Relaxed structures: InAt

In InAt, every At atom was replaced by Cl, Br or I. Each began in the structure of InAt, and the atoms and the lattice relaxed within its symmetry.

InAt (Fm-3m), relaxed in HSE06 (our DFT code):
{"group": "Fm-3m", "cell": {"a": 7.118}, "sites": [["At", "4b", 0, 0, 0.5], ["In", "4a", 0, 0, 0]]}

InAt (Fm-3m), relaxed in WC (ABINIT):
{"group": "Fm-3m", "cell": {"a": 6.859}, "sites": [["At", "4b", 0, 0, 0.5], ["In", "4a", 0, 0, 0]]}

InAt (Fm-3m), relaxed in r2SCAN+SOC (our DFT code):
{"group": "Fm-3m", "cell": {"a": 7.078}, "sites": [["At", "4b", 0, 0, 0.5], ["In", "4a", 0, 0, 0]]}

InCl (Fm-3m), relaxed in HSE06 (our DFT code):
{"group": "Fm-3m", "cell": {"a": 6.465}, "sites": [["Cl", "4b", 0, 0, 0.5], ["In", "4a", 0, 0, 0]]}

InCl (Fm-3m), relaxed in WC (ABINIT):
{"group": "Fm-3m", "cell": {"a": 6.26}, "sites": [["Cl", "4b", 0, 0, 0.5], ["In", "4a", 0, 0, 0]]}

InCl (Fm-3m), relaxed in r2SCAN+SOC (our DFT code):
{"group": "Fm-3m", "cell": {"a": 6.384}, "sites": [["Cl", "4b", 0, 0, 0.5], ["In", "4a", 0, 0, 0]]}

InCl (Fm-3m), relaxed in LDA (CP2K):
{"group": "Fm-3m", "cell": {"a": 6.162}, "sites": [["Cl", "4b", 0, 0, 0.5], ["In", "4a", 0, 0, 0]]}

InBr (Fm-3m), relaxed in HSE06 (our DFT code):
{"group": "Fm-3m", "cell": {"a": 6.698}, "sites": [["Br", "4b", 0, 0, 0.5], ["In", "4a", 0, 0, 0]]}

InBr (Fm-3m), relaxed in WC (ABINIT):
{"group": "Fm-3m", "cell": {"a": 6.478}, "sites": [["Br", "4b", 0, 0, 0.5], ["In", "4a", 0, 0, 0]]}

InBr (Fm-3m), relaxed in r2SCAN+SOC (our DFT code):
{"group": "Fm-3m", "cell": {"a": 6.625}, "sites": [["Br", "4b", 0, 0, 0.5], ["In", "4a", 0, 0, 0]]}

InBr (Fm-3m), relaxed in LDA (CP2K):
{"group": "Fm-3m", "cell": {"a": 6.4}, "sites": [["Br", "4b", 0, 0, 0.5], ["In", "4a", 0, 0, 0]]}

InI (Fm-3m), relaxed in HSE06 (our DFT code):
{"group": "Fm-3m", "cell": {"a": 7.032}, "sites": [["I", "4b", 0, 0, 0.5], ["In", "4a", 0, 0, 0]]}

InI (Fm-3m), relaxed in PBEsol (our DFT code):
{"group": "Fm-3m", "cell": {"a": 6.801}, "sites": [["I", "4b", 0, 0, 0.5], ["In", "4a", 0, 0, 0]]}

InI (Fm-3m), relaxed in WC (ABINIT):
{"group": "Fm-3m", "cell": {"a": 6.788}, "sites": [["I", "4b", 0, 0, 0.5], ["In", "4a", 0, 0, 0]]}

InI (Fm-3m), relaxed in r2SCAN+SOC (our DFT code):
{"group": "Fm-3m", "cell": {"a": 6.973}, "sites": [["I", "4b", 0, 0, 0.5], ["In", "4a", 0, 0, 0]]}

InI (Fm-3m), relaxed in LDA (CP2K):
{"group": "Fm-3m", "cell": {"a": 6.71}, "sites": [["I", "4b", 0, 0, 0.5], ["In", "4a", 0, 0, 0]]}

InI (Fm-3m), held on the lattice of InAt, relaxed in HSE06 (our DFT code):
{"group": "Fm-3m", "cell": {"a": 7.119}, "sites": [["I", "4b", 0, 0, 0.5], ["In", "4a", 0, 0, 0]]}

InI (Fm-3m), held on the lattice of InAt, relaxed in PBEsol (our DFT code):
{"group": "Fm-3m", "cell": {"a": 6.887}, "sites": [["I", "4b", 0, 0, 0.5], ["In", "4a", 0, 0, 0]]}

InI (Fm-3m), held on the lattice of InAt, relaxed in r2SCAN (our DFT code):
{"group": "Fm-3m", "cell": {"a": 7.071}, "sites": [["I", "4b", 0, 0, 0.5], ["In", "4a", 0, 0, 0]]}

InI (Fm-3m), held on the lattice of InAt, relaxed in WC (ABINIT):
{"group": "Fm-3m", "cell": {"a": 6.858}, "sites": [["I", "4b", 0, 0, 0.5], ["In", "4a", 0, 0, 0]]}

InI (Fm-3m), held on the lattice of InAt, relaxed in r2SCAN+SOC (our DFT code):
{"group": "Fm-3m", "cell": {"a": 7.078}, "sites": [["I", "4b", 0, 0, 0.5], ["In", "4a", 0, 0, 0]]}

InI (Fm-3m), held on the lattice of InAt, relaxed in LDA (CP2K):
{"group": "Fm-3m", "cell": {"a": 6.82}, "sites": [["I", "4b", 0, 0, 0.5], ["In", "4a", 0, 0, 0]]}
